Relaxed structures: Pca21 ZrO2(210) on Cmc21 Si2N2O(100)

1 cell of ZrO2(210) on 2 of Si2N2O(100), with [001] along [001]; the film is strained by −3.9% and −4.7% in the plane and +3.3% along its normal. The learned potential PET-MAD placed the film on the substrate, for up to three pairs of terminations. DFT then relaxed up to 6 Å on each side of the interface, with the rest of the substrate held and the rest of the film rigid, and the same atoms of each slab alone.

The interface (40 N, 84 O, 40 Si and 32 Zr atoms), relaxed in r2SCAN+rVV10:
196
Lattice="4.8488 0 0 0 10.9786 0 0 0 56" pbc="T T F"
O 0.34 1.614 7.089
O 0.34 7.104 7.089
Si 0.057 1.877 8.558
Si 0.057 7.366 8.558
N 3.216 2.065 9.13
Si 2.4 3.494 9.117
N 3.216 7.554 9.13
Si 2.4 8.983 9.117
N 0.759 3.452 9.154
N 0.759 8.941 9.154
N 3.203 4.841 9.648
N 3.203 10.331 9.648
N 0.746 0.736 9.746
N 0.746 6.225 9.746
Si 2.412 0.851 10.049
Si 2.412 6.34 10.049
Si 0.031 4.72 10.057
Si 0.031 10.209 10.057
O 2.706 1.145 11.621
O 0.224 4.321 11.622
O 2.706 6.635 11.621
O 0.224 9.81 11.622
Si 2.423 0.83 13.191
Si 4.848 4.659 13.191
Si 2.423 6.319 13.191
Si 4.848 10.149 13.191
N 0.749 0.682 13.553
N 3.174 4.807 13.553
N 0.749 6.172 13.553
N 3.174 10.296 13.553
N 3.174 2.062 14.13
N 0.749 3.427 14.13
N 3.174 7.551 14.13
N 0.749 8.916 14.13
Si 4.848 1.915 14.492
Si 2.423 3.575 14.492
Si 4.848 7.404 14.492
Si 2.423 9.064 14.492
O 0.255 1.574 16.06
O 2.679 3.915 16.06
O 0.255 7.064 16.06
O 2.679 9.405 16.06
Si 4.848 1.915 17.628
Si 2.423 3.575 17.628
Si 4.848 7.404 17.628
Si 2.423 9.064 17.628
N 3.174 2.062 17.99
N 0.749 3.427 17.99
N 3.174 7.551 17.99
N 0.749 8.916 17.99
N 0.749 0.682 18.567
N 3.174 4.807 18.567
N 0.749 6.172 18.567
N 3.174 10.296 18.567
Si 2.423 0.83 18.929
Si 4.848 4.659 18.929
Si 2.423 6.319 18.929
Si 4.848 10.149 18.929
O 2.679 1.171 20.497
O 0.255 4.319 20.497
O 2.679 6.66 20.497
O 0.255 9.808 20.497
Si 2.423 0.83 22.065
Si 4.848 4.659 22.065
Si 2.423 6.319 22.065
Si 4.848 10.149 22.065
N 0.749 0.682 22.427
N 3.174 4.807 22.427
N 0.749 6.172 22.427
N 3.174 10.296 22.427
N 3.174 2.062 23.004
N 0.749 3.427 23.004
N 3.174 7.551 23.004
N 0.749 8.916 23.004
Si 4.848 1.915 23.366
Si 2.423 3.575 23.366
Si 4.848 7.404 23.366
Si 2.423 9.064 23.366
O 0.335 1.585 24.918
O 0.383 7.083 24.908
O 2.579 9.42 24.949
O 2.608 3.874 24.958
Si 0.02 1.771 26.496
Si 2.431 3.408 26.509
Si 0.016 7.283 26.473
Si 2.412 8.912 26.49
N 3.159 7.362 26.595
N 3.179 1.871 26.732
N 0.787 3.235 27.038
N 0.771 8.736 27.057
N 0.752 0.482 27.357
N 0.76 5.994 27.354
N 3.208 4.608 27.458
N 3.197 10.08 27.473
Si 2.454 6.162 27.611
Si 2.438 0.639 27.674
Si 0.03 4.523 27.912
Si 4.846 10.017 27.959
O 2.873 6.676 29.058
O 2.618 1.009 29.219
O 0.222 4.557 29.58
O 0.14 10.105 29.637
Zr 4.045 6.211 30.534
Zr 1.347 0.658 30.66
O 0.507 7.68 30.917
O 0.027 2.147 31.028
O 2.937 7.766 31.361
O 2.456 2.229 31.474
O 2.465 5.313 31.482
Zr 1.233 3.76 31.609
Zr 4.19 9.215 31.685
O 2.467 10.412 31.788
O 0.045 5.598 32.493
O 0.103 10.971 32.612
Zr 1.65 7.019 32.661
Zr 3.864 1.766 32.888
O 0.354 3.267 33.382
O 0.382 8.49 33.434
O 2.751 3.489 33.603
O 2.866 8.663 33.681
O 2.255 1.057 33.969
Zr 1.607 10.185 33.989
Zr 4.047 4.859 34.313
O 2.292 5.997 34.308
O 4.587 1.609 35.077
Zr 1.603 2.662 35.133
Zr 4.01 8.382 35.383
O 4.686 6.501 35.453
O 0.418 10.006 35.699
O 2.824 10.112 35.87
O 0.402 4.15 35.972
O 2.849 4.227 36.08
O 2.186 7.776 36.296
Zr 1.615 5.874 36.438
Zr 4.061 0.579 36.715
O 2.156 1.575 36.724
O 4.582 8.367 37.531
Zr 1.637 9.362 37.541
Zr 4.04 4.069 37.818
O 4.609 2.165 37.958
O 0.425 5.716 38.176
O 2.824 5.793 38.286
O 0.402 10.81 38.387
O 2.849 10.887 38.495
O 2.186 3.457 38.711
Zr 1.615 1.555 38.854
Zr 4.061 7.239 39.13
O 2.156 8.235 39.14
O 4.582 4.048 39.946
Zr 1.637 5.043 39.957
Zr 4.04 10.728 40.233
O 4.609 8.825 40.374
O 0.425 1.397 40.592
O 2.824 1.474 40.702
O 0.402 6.491 40.803
O 2.849 6.568 40.911
O 2.186 10.117 41.127
Zr 1.615 8.214 41.269
Zr 4.061 2.92 41.546
O 2.156 3.916 41.556
Zr 1.637 0.724 42.373
O 4.582 10.707 42.362
Zr 4.04 6.409 42.649
O 4.609 4.506 42.79
O 0.425 8.056 43.008
O 2.824 8.133 43.117
O 0.402 2.172 43.219
O 2.849 2.248 43.327
O 2.228 5.799 43.56
Zr 1.618 3.904 43.696
Zr 4.026 9.608 43.953
O 2.107 10.585 43.976
Zr 1.614 7.415 44.739
O 4.709 6.305 44.77
Zr 4.032 2.112 45.042
O 4.546 0.205 45.223
O 0.492 3.665 45.445
O 2.878 3.857 45.545
O 0.335 8.828 45.553
O 2.772 8.944 45.715
O 2.186 1.481 45.987
Zr 1.5 10.558 46.119
Zr 4.202 5.193 46.435
O 2.468 6.49 46.42
O 4.597 2.025 47.227
Zr 1.784 3.074 47.323
Zr 3.878 8.667 47.43
O 0.084 6.936 47.564
O 2.726 10.446 47.776
O 0.57 4.529 47.951
O 0.299 10.154 47.956
O 2.997 4.607 48.119
Zr 1.818 6.224 48.294
Zr 3.897 0.8 48.514
O 2.252 1.867 48.916
O 2.741 7.856 48.92

The strained slab of Pca21 ZrO2(210) alone (64 O and 32 Zr atoms), relaxed in r2SCAN+rVV10:
96
Lattice="4.8488 0 0 0 10.9786 0 0 0 32" pbc="T T F"
O 0.35 4.577 6.563
O 4.823 10.229 6.638
Zr 4.168 6.094 7.213
Zr 1.201 0.551 7.417
O 0.531 7.631 7.482
O 2.92 7.774 7.636
O 0.025 2.101 7.657
O 2.497 2.182 7.782
O 2.521 5.348 8.08
Zr 1.29 3.74 8.156
Zr 4.169 9.191 8.238
O 2.491 10.432 8.472
O 0.056 5.706 9.112
Zr 1.732 7.071 9.149
O 0.129 0.017 9.234
Zr 3.808 1.784 9.412
O 0.302 3.296 9.916
O 0.432 8.495 10.004
O 2.706 3.48 10.081
O 2.909 8.598 10.176
O 2.207 1.073 10.5
Zr 1.645 10.158 10.548
O 2.27 5.995 10.838
Zr 4.015 4.864 10.854
O 4.548 1.632 11.616
Zr 1.569 2.663 11.658
Zr 4.031 8.371 11.92
O 4.656 6.489 12.017
O 0.407 10.018 12.243
O 2.813 10.113 12.395
O 0.391 4.152 12.496
O 2.837 4.229 12.604
O 2.175 7.778 12.82
Zr 1.604 5.875 12.962
Zr 4.05 0.581 13.239
O 2.145 1.577 13.249
O 4.57 8.368 14.055
Zr 1.625 9.363 14.065
Zr 4.029 4.07 14.342
O 4.598 2.167 14.482
O 0.414 5.717 14.701
O 2.813 5.794 14.81
O 0.391 10.811 14.912
O 2.837 10.888 15.02
O 2.175 3.458 15.236
Zr 1.604 1.556 15.378
Zr 4.05 7.24 15.655
O 2.145 8.236 15.664
O 4.57 4.049 16.471
Zr 1.625 5.044 16.481
Zr 4.029 10.729 16.758
O 4.598 8.826 16.898
O 0.414 1.398 17.116
O 2.813 1.475 17.226
O 0.391 6.492 17.327
O 2.837 6.569 17.435
O 2.175 10.118 17.651
Zr 1.604 8.216 17.794
Zr 4.05 2.921 18.07
O 2.145 3.917 18.08
Zr 1.625 0.725 18.897
O 4.57 10.709 18.886
Zr 4.029 6.41 19.173
O 4.598 4.507 19.314
O 0.414 8.057 19.532
O 2.813 8.135 19.642
O 0.391 2.173 19.743
O 2.837 2.25 19.851
O 2.217 5.8 20.084
Zr 1.607 3.905 20.221
Zr 4.015 9.609 20.477
O 2.096 10.586 20.501
O 4.698 6.306 21.295
Zr 1.603 7.416 21.264
Zr 4.021 2.114 21.566
O 4.534 0.206 21.747
O 0.481 3.666 21.969
O 2.866 3.859 22.069
O 0.323 8.829 22.077
O 2.76 8.945 22.239
O 2.174 1.482 22.511
Zr 1.488 10.559 22.644
O 2.457 6.492 22.944
Zr 4.19 5.194 22.959
O 4.586 2.026 23.752
Zr 1.773 3.075 23.847
Zr 3.867 8.668 23.954
O 0.072 6.938 24.088
O 2.715 10.448 24.3
O 0.559 4.53 24.475
O 0.287 10.155 24.48
O 2.985 4.608 24.644
Zr 1.807 6.226 24.819
Zr 3.885 0.802 25.038
O 2.24 1.868 25.44
O 2.729 7.857 25.444
